Relaxed structures from a DFT study of these cases:
- an O vacancy near the interface of amorphous Al2O3 on bixbyite In2O3(001)
- an O vacancy with added N near the interface of amorphous Al2O3 on bixbyite In2O3(001)

They can include metastable forms and reference structures, such as a clean host or a free molecule. Learned potentials proposed many of the starting structures, and made any amorphous part.

A periodic cell (Al44In48NO137, charge +2, net moment 1 μB), relaxed in r2SCAN:
230
Lattice="10.1571 0 0 0 10.1571 0 0 0 26.5713" pbc="T T T"
O 6.472 4.031 0.1
O 1.943 4.523 0.271
O 3.848 9.417 0.345
In 2.618 7.747 0.951
In 7.848 2.683 1.11
In 0.059 4.94 1.091
In 7.579 7.736 1.146
In 0.172 9.809 1.074
In 2.681 2.776 1.239
In 5.299 5.436 1.221
In 5.256 0.543 1.252
O 9.286 1.233 2.089
O 1.16 6.43 2.139
O 6.289 9.083 2.126
O 4.178 4.027 2.21
O 3.968 6.786 2.313
O 1.687 9.159 2.403
O 3.639 1.329 2.542
O 8.709 4.127 2.472
O 6.749 6.324 2.502
O 9.045 8.649 2.463
O 6.476 1.735 2.612
O 1.342 3.632 2.668
In 7.803 0.126 3.318
In 2.631 5.245 3.305
In 4.903 2.685 3.749
In 9.95 2.675 3.675
In 0.46 7.766 3.651
In 5.488 7.759 3.655
In 2.638 0.161 3.983
In 7.771 5.234 4.044
O 3.987 8.741 4.743
O 1.333 1.719 4.826
O 6.425 3.691 4.823
O 9.084 6.82 4.794
O 6.768 9.204 4.845
O 8.719 1.28 4.867
O 3.643 4.156 4.891
O 1.716 6.368 4.874
O 6.307 6.456 5.222
O 1.231 9.125 5.203
O 4.083 1.354 5.271
O 9.193 4.047 5.25
In 0.142 0.519 6.211
In 2.675 2.729 6.207
In 7.764 2.719 6.218
In 5.207 4.922 6.218
In 0.145 5.604 6.205
In 2.663 7.8 6.196
In 7.741 7.802 6.193
In 5.222 9.995 6.189
O 6.322 1.395 7.194
O 1.262 4.079 7.199
O 4.098 6.472 7.18
O 9.171 9.15 7.166
O 8.731 6.394 7.546
O 3.636 9.237 7.532
O 1.708 1.316 7.577
O 9.106 1.763 7.639
O 6.795 4.16 7.559
O 1.337 6.848 7.639
O 6.411 8.789 7.617
O 4.017 3.696 7.662
In 7.746 0.209 8.384
In 2.685 5.282 8.404
In 0.493 2.744 8.739
In 4.86 7.834 8.719
In 9.955 7.828 8.724
In 5.578 2.764 8.762
In 2.696 0.218 9.078
In 7.778 5.281 9.074
O 6.426 6.875 9.813
O 4.024 1.805 9.929
O 9.126 3.705 9.877
O 3.638 6.43 9.943
O 1.331 8.81 9.874
O 8.738 9.283 9.922
O 6.81 1.347 9.964
O 1.721 4.186 9.976
O 1.272 1.422 10.348
O 6.378 4.12 10.334
O 9.209 6.483 10.319
O 4.096 9.21 10.313
In 7.755 7.85 11.214
In 5.207 0.607 11.281
In 2.676 2.763 11.315
In 7.793 2.768 11.283
In 0.16 4.931 11.28
In 5.258 5.702 11.253
In 2.667 7.863 11.252
In 0.151 10.056 11.263
O 4.148 4.137 12.16
O 6.335 9.245 12.178
O 9.234 1.448 12.401
O 1.237 6.479 12.358
O 8.766 4.172 12.638
O 6.786 6.53 12.607
O 9.143 8.806 12.6
O 6.448 1.836 12.719
O 3.999 6.974 12.654
O 1.702 9.261 12.675
O 3.658 1.39 12.831
O 1.361 3.699 12.757
In 7.801 0.166 13.36
In 2.75 5.334 13.402
In 4.927 2.859 13.753
In 0.444 7.821 13.788
In 5.475 8.012 13.764
In 10.022 2.784 13.955
In 7.96 5.441 14.058
In 2.586 0.182 14.236
O 3.684 4.108 14.815
O 8.929 7.095 14.862
O 6.994 9.075 14.856
O 4.225 9.31 14.975
O 1.115 1.431 15.146
N 6.131 5.434 15.188
O 5.253 6.417 15.226
O 8.741 0.94 15.269
O 2.148 6.265 15.279
O 6.368 2.694 15.42
O 9.271 4.183 15.354
O 1.169 8.884 15.516
Al 8.011 8.166 15.936
Al 0.045 0.121 16.146
Al 7.287 1.391 16.158
Al 3.089 4.903 16.294
Al 6.076 4.106 16.438
O 1.58 3.877 16.469
O 3.385 1.223 16.559
Al 4.487 10.041 16.552
Al 0.039 4.764 16.737
Al 1.651 7.268 16.673
Al 1.885 2.114 16.825
O 6.116 0.351 17.018
O 9.14 9.036 16.99
O 4.535 3.96 17.228
O 0.089 6.49 17.202
O 6.995 7.51 17.241
O 7.448 4.728 17.446
O 0.65 1.016 17.591
O 2.902 6.105 17.669
O 7.688 2.006 17.755
O 4.316 8.873 17.942
O 1.465 8.361 18.134
Al 7.488 6.231 18.348
O 9.805 4.019 18.395
Al 9.836 8.072 18.396
Al 8.121 3.473 18.548
Al 5.858 8.144 18.509
O 2.34 2.808 18.588
Al 4.081 3.029 18.637
Al 6.608 0.85 18.738
Al 2.881 8.848 19.021
Al 0.757 0.659 19.341
O 6 6.512 19.301
O 5 1.655 19.351
Al 3.217 5.893 19.409
O 8.771 6.9 19.42
O 6.743 9.346 19.419
Al 1.039 3.637 19.463
O 9.723 9.467 19.643
O 2.491 0.255 19.728
O 6.927 3.812 19.772
O 4.19 4.383 19.778
O 3.342 7.549 20.075
O 7.687 1.298 20.17
O 0.263 2.179 20.209
O 1.719 5.169 20.214
Al 5.924 5.227 20.657
Al 8.215 9.757 20.686
Al 3.969 0.941 20.839
Al 6.566 2.468 21.02
Al 8.531 6.73 21.262
O 4.405 5.934 21.524
O 3.144 2.413 21.579
Al 3.86 4.139 21.646
Al 9.311 2.164 21.662
O 7.3 5.621 21.699
O 5.569 1.147 21.776
O 7.811 8.317 21.75
O 3.758 9.505 21.781
O 5.561 3.772 21.853
Al 1.583 5.889 21.936
Al 3.937 7.633 21.94
O 9.2 0.43 22.044
O 9.967 5.992 22.025
O 7.835 2.883 22.181
O 0.185 3.323 22.555
O 2.491 4.528 22.713
O 2.311 7.326 22.664
O 1.496 0.894 22.948
Al 1.849 2.732 22.89
Al 6.92 4.117 23.166
Al 2.954 10.073 23.214
Al 6.868 8.238 23.336
O 5.14 7.727 23.384
Al 0.023 10.148 23.438
Al 5.711 1.105 23.529
Al 9.843 4.836 23.459
O 0.084 8.471 23.929
O 6.889 9.958 23.997
O 6.095 5.362 24.117
O 4.084 0.869 24.157
O 6.154 2.657 24.2
O 8.362 4.574 24.254
O 0.872 5.765 24.436
O 7.911 7.318 24.407
Al 1.719 7.645 24.49
O 2.46 9.28 24.646
O 1.683 3.059 24.651
O 9.494 0.998 24.788
Al 4.796 6.345 24.785
Al 2.335 4.821 25.162
O 4.103 4.515 25.273
Al 7.408 5.757 25.292
O 3.09 6.721 25.306
Al 7.91 0.318 25.383
Al 9.4 7.727 25.392
Al 0.459 2.193 25.606
Al 5.25 3.215 25.607
Al 3.192 0.418 25.765
O 5.963 6.716 26.233
O 0.859 7.978 26.283
O 8.598 9.111 26.302
O 1.569 1.103 26.548
O 6.925 1.15 26.516
O 4.194 1.964 26.451
O 8.75 6.309 26.533
O 9.587 3.196 26.56

A periodic cell (Al44In48NO137, charge +2, net moment 1 μB), relaxed in r2SCAN:
230
Lattice="10.1571 0 0 0 10.1571 0 0 0 26.5713" pbc="T T T"
O 6.466 4.023 0.106
O 1.936 4.524 0.261
O 3.843 9.414 0.341
In 2.611 7.744 0.948
In 7.843 2.678 1.109
In 0.054 4.936 1.086
In 7.579 7.732 1.143
In 0.169 9.81 1.074
In 2.677 2.776 1.235
In 5.294 5.432 1.213
In 5.251 0.537 1.251
O 9.279 1.229 2.087
O 1.155 6.426 2.133
O 6.285 9.076 2.122
O 4.173 4.022 2.209
O 3.964 6.78 2.304
O 1.682 9.152 2.399
O 3.631 1.323 2.539
O 8.706 4.122 2.468
O 6.746 6.317 2.496
O 9.042 8.644 2.459
O 6.471 1.726 2.61
O 1.336 3.627 2.663
In 7.796 0.117 3.318
In 2.628 5.237 3.303
In 0.453 7.756 3.649
In 4.895 2.675 3.748
In 9.947 2.666 3.675
In 5.486 7.748 3.652
In 2.635 0.15 3.982
In 7.762 5.221 4.042
O 3.982 8.725 4.74
O 1.327 1.706 4.824
O 6.419 3.675 4.822
O 9.078 6.806 4.789
O 6.764 9.189 4.842
O 8.715 1.266 4.866
O 3.636 4.141 4.892
O 1.71 6.354 4.868
O 9.185 4.031 5.248
O 6.299 6.439 5.219
O 1.229 9.111 5.2
O 4.08 1.338 5.27
In 0.137 0.502 6.21
In 2.669 2.711 6.209
In 7.758 2.7 6.218
In 5.201 4.902 6.222
In 0.14 5.585 6.202
In 2.659 7.781 6.193
In 7.736 7.783 6.193
In 5.217 9.977 6.189
O 6.317 1.372 7.198
O 1.253 4.059 7.199
O 4.09 6.449 7.181
O 9.167 9.13 7.163
O 8.726 6.371 7.54
O 3.633 9.215 7.53
O 1.702 1.294 7.576
O 9.098 1.742 7.641
O 6.787 4.134 7.559
O 1.334 6.827 7.633
O 6.405 8.768 7.614
O 4.009 3.673 7.667
In 7.741 0.183 8.389
In 2.676 5.259 8.41
In 0.484 2.723 8.741
In 4.857 7.807 8.717
In 9.955 7.803 8.72
In 5.566 2.731 8.765
In 2.688 0.189 9.077
In 7.776 5.251 9.071
O 6.424 6.842 9.798
O 4.017 1.767 9.935
O 9.115 3.676 9.889
O 3.633 6.404 9.949
O 1.333 8.778 9.875
O 8.736 9.248 9.917
O 6.797 1.307 9.977
O 1.705 4.162 9.978
O 1.262 1.393 10.341
O 6.369 4.079 10.326
O 9.218 6.45 10.306
O 4.092 9.175 10.311
In 5.261 5.665 11.245
In 7.761 7.805 11.209
In 5.197 0.558 11.292
In 2.658 2.73 11.31
In 7.777 2.736 11.287
In 0.14 4.902 11.295
In 2.673 7.837 11.268
In 0.149 10.024 11.259
O 4.128 4.103 12.139
O 6.331 9.183 12.18
O 9.217 1.414 12.375
O 1.23 6.455 12.367
O 6.844 6.419 12.55
O 9.139 8.779 12.594
O 6.431 1.794 12.744
O 8.738 4.128 12.671
O 4.018 6.927 12.668
O 1.705 9.236 12.672
O 3.642 1.356 12.838
O 1.348 3.676 12.759
In 7.794 0.137 13.351
In 2.733 5.306 13.396
In 4.902 2.84 13.726
In 0.433 7.806 13.789
In 5.509 7.943 13.784
In 9.988 2.762 13.946
In 7.924 5.388 14.123
In 2.581 0.146 14.261
O 3.741 4.138 14.8
O 8.917 7.075 14.858
O 6.999 9.091 14.853
N 6.025 6.182 15.006
O 4.235 9.233 14.965
O 1.081 1.438 15.116
O 8.702 1.028 15.242
O 2.216 6.282 15.289
O 6.433 2.993 15.364
O 9.289 4.197 15.364
O 1.163 8.902 15.493
Al 8.014 8.177 15.919
Al 0.023 0.16 16.12
Al 7.271 1.594 16.104
O 5.278 5.866 16.071
Al 3.146 4.917 16.307
O 3.327 1.162 16.441
O 1.612 3.894 16.446
Al 5.969 4.271 16.495
Al 4.507 10.046 16.499
Al 0.08 4.792 16.721
Al 1.684 7.275 16.674
Al 1.881 2.124 16.786
O 6.086 0.524 16.93
O 9.152 9.062 16.955
O 4.475 3.803 17.233
O 0.114 6.518 17.182
O 7.02 7.587 17.265
O 7.426 4.807 17.41
O 0.641 1.042 17.567
O 7.704 2.076 17.731
O 2.905 6.094 17.703
O 4.344 8.92 17.919
O 1.488 8.389 18.112
Al 7.502 6.292 18.347
O 9.807 4.071 18.38
Al 9.854 8.113 18.369
Al 8.117 3.546 18.513
Al 5.855 8.17 18.516
O 2.308 2.788 18.584
Al 6.617 0.903 18.685
Al 4.042 3.001 18.687
Al 2.9 8.884 18.996
Al 0.77 0.7 19.317
O 6.009 6.541 19.3
O 5 1.652 19.362
Al 3.238 5.914 19.444
O 8.795 6.936 19.41
O 6.749 9.4 19.371
Al 1.033 3.666 19.453
O 9.733 9.504 19.616
O 2.5 0.278 19.718
O 6.931 3.852 19.753
O 4.191 4.38 19.775
O 7.69 1.332 20.141
O 3.374 7.596 20.056
O 0.258 2.21 20.196
O 1.731 5.178 20.233
Al 5.934 5.247 20.648
Al 8.218 9.792 20.652
Al 3.985 0.945 20.846
Al 6.572 2.487 21.002
Al 8.539 6.759 21.25
O 4.384 5.95 21.481
Al 9.314 2.188 21.645
O 3.152 2.42 21.575
Al 3.864 4.145 21.639
O 7.299 5.66 21.689
O 7.809 8.349 21.723
O 5.584 1.164 21.775
O 5.569 3.793 21.843
O 3.762 9.523 21.784
Al 3.936 7.653 21.926
O 9.198 0.454 22.025
Al 1.583 5.889 21.958
O 9.964 6.004 22.018
O 7.839 2.91 22.165
O 0.192 3.339 22.549
O 2.512 4.532 22.727
O 2.313 7.338 22.653
O 1.494 0.904 22.94
Al 1.853 2.739 22.889
Al 6.915 4.118 23.167
Al 2.951 10.087 23.212
Al 6.87 8.25 23.313
Al 0.014 0.004 23.421
Al 9.831 4.846 23.447
O 5.143 7.731 23.362
Al 5.713 1.113 23.526
O 0.084 8.485 23.917
O 6.889 9.964 23.991
O 6.09 5.371 24.105
O 4.084 0.88 24.154
O 6.153 2.666 24.197
O 8.356 4.582 24.25
O 0.877 5.766 24.41
O 7.912 7.33 24.389
Al 1.72 7.655 24.482
O 1.685 3.057 24.649
O 2.462 9.287 24.642
O 9.489 1.004 24.777
Al 4.795 6.351 24.78
Al 2.338 4.82 25.152
O 4.107 4.519 25.285
Al 7.407 5.775 25.277
O 3.089 6.723 25.292
Al 7.908 0.321 25.379
Al 9.398 7.739 25.381
Al 0.456 2.194 25.601
Al 5.249 3.21 25.61
Al 3.19 0.421 25.765
O 5.965 6.718 26.225
O 0.859 7.975 26.268
O 8.599 9.116 26.299
O 1.563 1.102 26.545
O 6.917 1.15 26.509
O 4.19 1.962 26.451
O 8.748 6.317 26.518
O 9.581 3.194 26.556

A periodic cell (Al44In48NO137, net moment 1 μB), relaxed in r2SCAN:
230
Lattice="10.1571 0 0 0 10.1571 0 0 0 26.5713" pbc="T T T"
O 6.577 4.018 0.121
O 1.964 4.533 0.197
O 3.874 9.415 0.327
In 2.652 7.719 0.915
In 0.097 4.942 1.021
In 7.885 2.669 1.141
In 7.59 7.711 1.133
In 0.208 9.791 1.068
In 5.27 0.534 1.25
In 2.716 2.8 1.176
In 5.295 5.388 1.167
O 9.312 1.209 2.096
O 1.184 6.409 2.125
O 6.305 9.068 2.125
O 4.203 4.003 2.223
O 3.988 6.759 2.293
O 1.717 9.126 2.405
O 3.649 1.32 2.525
O 8.764 4.124 2.476
O 6.755 6.291 2.492
O 9.064 8.623 2.46
O 6.497 1.709 2.627
O 1.381 3.608 2.641
In 7.823 0.095 3.316
In 2.65 5.221 3.291
In 0.479 7.734 3.638
In 5.503 7.721 3.636
In 4.909 2.657 3.747
In 9.986 2.664 3.662
In 2.657 0.136 3.966
In 7.783 5.207 4.029
O 4.001 8.701 4.736
O 1.349 1.693 4.82
O 6.438 3.663 4.816
O 9.1 6.79 4.79
O 6.785 9.166 4.84
O 8.743 1.254 4.857
O 3.651 4.127 4.896
O 1.73 6.335 4.87
O 9.208 4.018 5.249
O 6.314 6.422 5.22
O 1.248 9.096 5.198
O 4.09 1.317 5.264
In 0.153 0.486 6.204
In 2.685 2.696 6.21
In 7.777 2.684 6.21
In 5.217 4.886 6.221
In 0.154 5.572 6.21
In 2.67 7.765 6.198
In 7.751 7.763 6.19
In 5.229 9.95 6.182
O 6.335 1.352 7.157
O 1.271 4.043 7.204
O 4.099 6.429 7.19
O 9.184 9.109 7.161
O 8.731 6.355 7.543
O 3.642 9.197 7.528
O 1.717 1.277 7.571
O 9.119 1.722 7.628
O 6.799 4.119 7.551
O 1.339 6.81 7.641
O 6.412 8.74 7.61
O 4.022 3.655 7.665
In 7.759 0.157 8.375
In 2.686 5.24 8.427
In 0.5 2.7 8.748
In 4.865 7.784 8.731
In 9.951 7.786 8.745
In 5.58 2.704 8.755
In 2.682 0.17 9.085
In 7.765 5.25 9.08
O 9.124 3.677 9.849
O 6.42 6.831 9.83
O 6.811 1.291 9.902
O 4.021 1.744 9.926
O 1.332 8.767 9.875
O 8.728 9.219 9.928
O 1.719 4.133 9.989
O 3.638 6.379 9.969
O 1.258 1.372 10.348
O 6.362 4.067 10.313
O 9.197 6.442 10.316
O 4.092 9.149 10.293
In 5.224 0.511 11.26
In 2.674 2.696 11.339
In 7.815 2.724 11.258
In 0.145 4.898 11.294
In 5.261 5.63 11.283
In 2.678 7.837 11.288
In 7.743 7.793 11.274
In 0.128 10 11.296
O 4.13 4.071 12.215
O 6.296 9.134 12.215
O 1.229 6.459 12.321
O 9.208 1.393 12.367
O 6.448 1.759 12.552
O 8.778 4.148 12.627
O 6.803 6.386 12.608
O 9.108 8.774 12.642
O 4.022 6.91 12.691
O 1.689 9.209 12.662
O 3.62 1.334 12.829
O 1.392 3.684 12.786
In 7.707 0.154 13.418
In 2.715 5.332 13.394
In 4.977 2.728 13.713
In 0.405 7.746 13.819
In 9.996 2.759 13.924
In 5.507 7.831 13.905
In 7.846 5.324 14.171
In 2.528 0.121 14.281
O 3.873 4.447 14.906
O 8.909 6.991 14.889
O 6.985 9.007 14.865
N 6.635 3.595 14.963
O 4.167 9.167 14.986
O 1.064 1.461 15.106
O 8.695 1.139 15.194
O 5.842 1.332 15.185
O 2.028 6.347 15.228
O 6.068 6.234 15.255
O 9.27 4.122 15.363
O 1.088 8.952 15.446
Al 7.324 2.095 15.804
Al 5.447 4.72 15.807
Al 7.995 8.112 15.937
Al 10.126 0.219 16.115
Al 4.752 0.279 16.079
O 3.335 1.299 16.304
Al 2.864 5.012 16.356
O 1.46 3.944 16.47
Al 1.634 7.389 16.673
Al 1.865 2.179 16.791
Al 9.907 4.831 16.9
O 9.108 9.106 16.924
O 4.527 4.148 17.182
O 0.116 6.573 17.274
O 7.037 7.646 17.325
O 7.958 4.943 17.418
O 5.639 10.016 17.507
O 0.598 1.123 17.563
O 7.371 2.118 17.566
O 2.946 6.292 17.601
O 1.405 8.608 18.004
Al 7.487 6.314 18.351
Al 9.805 8.158 18.361
Al 5.874 8.442 18.449
O 2.418 2.831 18.536
Al 8.063 3.503 18.489
O 9.852 3.901 18.526
Al 4.141 3.242 18.612
Al 6.539 0.891 18.696
O 4.187 8.221 18.908
O 5.945 6.474 19.174
Al 0.735 0.707 19.299
Al 3.796 6.424 19.287
Al 2.582 8.761 19.282
O 5.002 1.834 19.381
O 8.742 7.026 19.442
Al 1.13 3.561 19.559
O 6.821 9.444 19.555
O 9.716 9.537 19.645
O 6.852 3.933 19.669
O 4.179 4.598 19.727
O 2.442 0.281 19.772
O 7.705 1.479 20.025
O 2.195 7.263 20.109
O 0.326 2.134 20.29
Al 5.892 5.3 20.582
O 1.836 4.723 20.7
Al 8.2 9.882 20.669
Al 3.94 1.009 20.773
Al 6.49 2.585 20.908
O 4.41 6.396 21.174
Al 8.486 6.847 21.233
Al 1.544 6.339 21.445
O 3.094 2.427 21.536
Al 3.623 4.219 21.517
O 5.561 1.22 21.732
Al 9.325 2.288 21.674
O 7.251 5.725 21.671
O 5.44 3.944 21.779
O 7.829 8.421 21.801
O 3.739 9.494 21.771
O 9.99 6.189 21.944
O 9.118 0.553 22.066
O 7.794 3.018 22.061
Al 4.009 7.737 22.218
O 0.227 3.403 22.609
O 2.364 7.303 22.746
Al 1.911 2.801 22.947
O 1.464 0.934 22.953
Al 6.906 4.248 23.064
O 2.851 4.443 23.12
Al 2.92 10.145 23.188
Al 10.14 0.046 23.411
Al 9.943 4.996 23.364
Al 6.918 8.314 23.363
Al 5.712 1.186 23.481
O 5.202 7.766 23.535
O 0.107 8.534 23.929
O 6.876 10.027 24.005
O 4.085 0.915 24.116
O 8.413 4.7 24.117
O 6.096 5.397 24.147
O 6.163 2.732 24.153
O 7.941 7.376 24.421
O 0.886 5.839 24.488
Al 1.746 7.633 24.48
O 2.512 9.284 24.615
O 1.714 2.99 24.718
O 9.479 1.012 24.801
Al 4.852 6.379 24.906
Al 2.435 4.778 25.034
Al 7.483 5.786 25.248
O 3.143 6.768 25.345
Al 7.908 0.335 25.396
Al 9.442 7.761 25.386
Al 0.462 2.174 25.619
Al 5.343 3.224 25.631
O 4.229 4.606 25.595
Al 3.218 0.418 25.741
O 6.056 6.75 26.279
O 0.88 8.032 26.296
O 8.604 9.126 26.313
O 4.239 1.958 26.431
O 6.924 1.175 26.522
O 8.803 6.32 26.513
O 1.584 1.078 26.562
O 9.59 3.181 26.565

A periodic cell (Al44In48NO137, charge -1), relaxed in r2SCAN:
230
Lattice="10.1571 0 0 0 10.1571 0 0 0 26.5713" pbc="T T T"
O 6.571 4.007 0.127
O 1.96 4.527 0.192
O 3.873 9.412 0.326
In 2.649 7.715 0.914
In 0.095 4.935 1.021
In 7.883 2.662 1.142
In 7.588 7.705 1.133
In 0.206 9.787 1.067
In 2.714 2.797 1.174
In 5.292 5.384 1.165
In 5.267 0.53 1.251
O 9.31 1.204 2.095
O 1.182 6.405 2.123
O 6.303 9.062 2.123
O 4.199 3.999 2.222
O 3.986 6.754 2.29
O 1.715 9.122 2.403
O 3.645 1.316 2.524
O 8.761 4.12 2.474
O 6.753 6.285 2.49
O 9.063 8.618 2.458
O 6.494 1.702 2.627
O 1.376 3.606 2.637
In 7.821 0.089 3.321
In 2.647 5.216 3.296
In 0.477 7.729 3.642
In 5.502 7.716 3.64
In 9.984 2.66 3.668
In 4.906 2.652 3.752
In 2.655 0.131 3.97
In 7.78 5.202 4.033
O 3.996 8.694 4.734
O 1.347 1.689 4.818
O 6.437 3.657 4.812
O 9.096 6.786 4.788
O 6.781 9.158 4.838
O 8.742 1.251 4.854
O 3.649 4.12 4.894
O 1.726 6.332 4.868
O 9.205 4.014 5.247
O 6.311 6.415 5.217
O 1.244 9.092 5.196
O 4.086 1.309 5.261
In 0.151 0.481 6.213
In 2.683 2.69 6.219
In 7.775 2.68 6.22
In 5.216 4.88 6.23
In 0.149 5.569 6.221
In 2.667 7.761 6.209
In 7.747 7.756 6.2
In 5.224 9.943 6.192
O 6.334 1.346 7.148
O 1.27 4.037 7.199
O 4.096 6.424 7.187
O 9.18 9.102 7.161
O 6.798 4.117 7.547
O 8.724 6.348 7.541
O 3.636 9.193 7.528
O 1.716 1.269 7.569
O 9.122 1.714 7.624
O 1.331 6.806 7.641
O 6.405 8.731 7.609
O 4.023 3.649 7.661
In 7.757 0.149 8.388
In 2.684 5.235 8.439
In 4.862 7.777 8.749
In 0.501 2.693 8.761
In 5.579 2.7 8.769
In 9.943 7.779 8.764
In 2.677 0.166 9.099
In 7.758 5.248 9.095
O 9.117 3.671 9.832
O 6.419 6.828 9.839
O 6.808 1.289 9.889
O 4.016 1.737 9.922
O 1.327 8.763 9.876
O 8.721 9.207 9.935
O 1.714 4.123 9.984
O 3.635 6.379 9.964
O 6.359 4.064 10.308
O 9.191 6.435 10.317
O 4.085 9.147 10.291
O 1.258 1.365 10.351
In 5.216 0.506 11.277
In 7.821 2.722 11.269
In 0.141 4.889 11.306
In 5.263 5.624 11.313
In 2.67 7.835 11.3
In 7.736 7.781 11.316
In 0.12 9.997 11.319
In 2.683 2.691 11.361
O 4.123 4.069 12.211
O 6.281 9.124 12.223
O 1.219 6.46 12.319
O 9.207 1.385 12.374
O 6.454 1.74 12.522
O 8.78 4.145 12.61
O 6.798 6.372 12.63
O 4.01 6.911 12.681
O 9.104 8.77 12.658
O 1.685 9.211 12.668
O 3.636 1.338 12.837
O 1.387 3.678 12.774
In 7.679 0.165 13.449
In 2.703 5.329 13.393
In 5.033 2.733 13.746
In 0.394 7.727 13.845
In 9.981 2.775 13.939
In 5.481 7.824 13.938
In 7.824 5.277 14.229
In 2.524 0.133 14.286
N 6.607 3.663 14.898
O 3.823 4.481 14.911
O 8.898 6.973 14.908
O 6.994 8.985 14.86
O 4.118 9.139 15.014
O 1.07 1.481 15.115
O 5.846 1.232 15.153
O 8.675 1.195 15.197
O 1.994 6.382 15.227
O 9.38 4.178 15.347
O 5.961 6.332 15.328
O 1.068 8.978 15.448
Al 7.234 2.149 15.748
Al 5.438 4.748 15.755
Al 7.992 8.105 15.938
Al 4.753 0.256 16.072
Al 10.101 0.256 16.109
O 3.346 1.298 16.323
Al 2.878 5.049 16.359
O 1.505 3.966 16.537
Al 1.636 7.43 16.665
Al 1.881 2.19 16.791
Al 9.948 4.849 16.889
O 9.104 9.125 16.922
O 4.537 4.175 17.17
O 0.132 6.601 17.295
O 7.982 4.965 17.404
O 7.065 7.671 17.358
O 7.335 2.143 17.536
O 5.621 10.013 17.525
O 0.597 1.143 17.564
O 2.956 6.333 17.6
O 1.411 8.64 18.011
Al 7.493 6.316 18.349
Al 9.804 8.167 18.349
Al 8.064 3.517 18.45
O 9.856 3.906 18.528
Al 5.881 8.453 18.455
O 2.439 2.807 18.564
Al 4.154 3.252 18.585
Al 6.548 0.903 18.671
O 4.202 8.228 18.944
O 5.95 6.477 19.181
Al 0.748 0.706 19.287
Al 3.811 6.428 19.272
Al 2.59 8.763 19.284
O 5.023 1.857 19.39
Al 1.137 3.557 19.544
O 8.745 7.029 19.451
O 6.824 9.461 19.561
O 9.723 9.542 19.647
O 6.871 3.945 19.662
O 4.184 4.601 19.719
O 2.454 0.281 19.784
O 7.723 1.489 20.011
O 2.199 7.266 20.112
O 0.341 2.129 20.291
Al 5.897 5.296 20.573
O 1.839 4.718 20.701
Al 8.206 9.887 20.657
Al 3.946 1.018 20.761
Al 6.49 2.585 20.883
O 4.407 6.379 21.184
Al 8.486 6.847 21.228
Al 1.543 6.337 21.435
O 3.103 2.427 21.548
Al 3.624 4.228 21.507
Al 9.317 2.289 21.648
O 5.568 1.218 21.727
O 7.248 5.727 21.68
O 5.442 3.941 21.772
O 7.832 8.422 21.801
O 3.747 9.491 21.778
O 9.99 6.188 21.944
O 9.113 0.557 22.064
O 7.788 3.015 22.054
Al 4.006 7.733 22.21
O 0.221 3.398 22.604
O 2.361 7.299 22.745
Al 1.908 2.802 22.936
O 1.465 0.932 22.957
Al 6.905 4.25 23.049
O 2.851 4.444 23.12
Al 2.924 10.147 23.184
Al 10.137 0.049 23.403
Al 9.942 4.992 23.356
Al 6.916 8.311 23.355
Al 5.714 1.186 23.472
O 5.201 7.759 23.534
O 0.105 8.537 23.929
O 6.873 10.023 24.005
O 4.09 0.912 24.117
O 8.412 4.7 24.113
O 6.095 5.388 24.148
O 6.164 2.728 24.154
O 7.939 7.376 24.419
O 0.881 5.838 24.488
Al 1.747 7.632 24.473
O 2.514 9.281 24.611
O 1.709 2.989 24.711
O 9.477 1.007 24.801
Al 4.851 6.377 24.9
Al 2.432 4.774 25.026
Al 7.483 5.785 25.239
O 3.141 6.766 25.345
Al 7.906 0.33 25.393
Al 9.442 7.758 25.381
Al 0.46 2.17 25.613
Al 5.341 3.221 25.626
O 4.226 4.602 25.595
Al 3.219 0.415 25.736
O 6.054 6.744 26.276
O 0.878 8.031 26.295
O 8.602 9.121 26.311
O 4.238 1.955 26.431
O 6.925 1.166 26.524
O 8.801 6.316 26.509
O 1.584 1.076 26.558
O 9.588 3.175 26.563
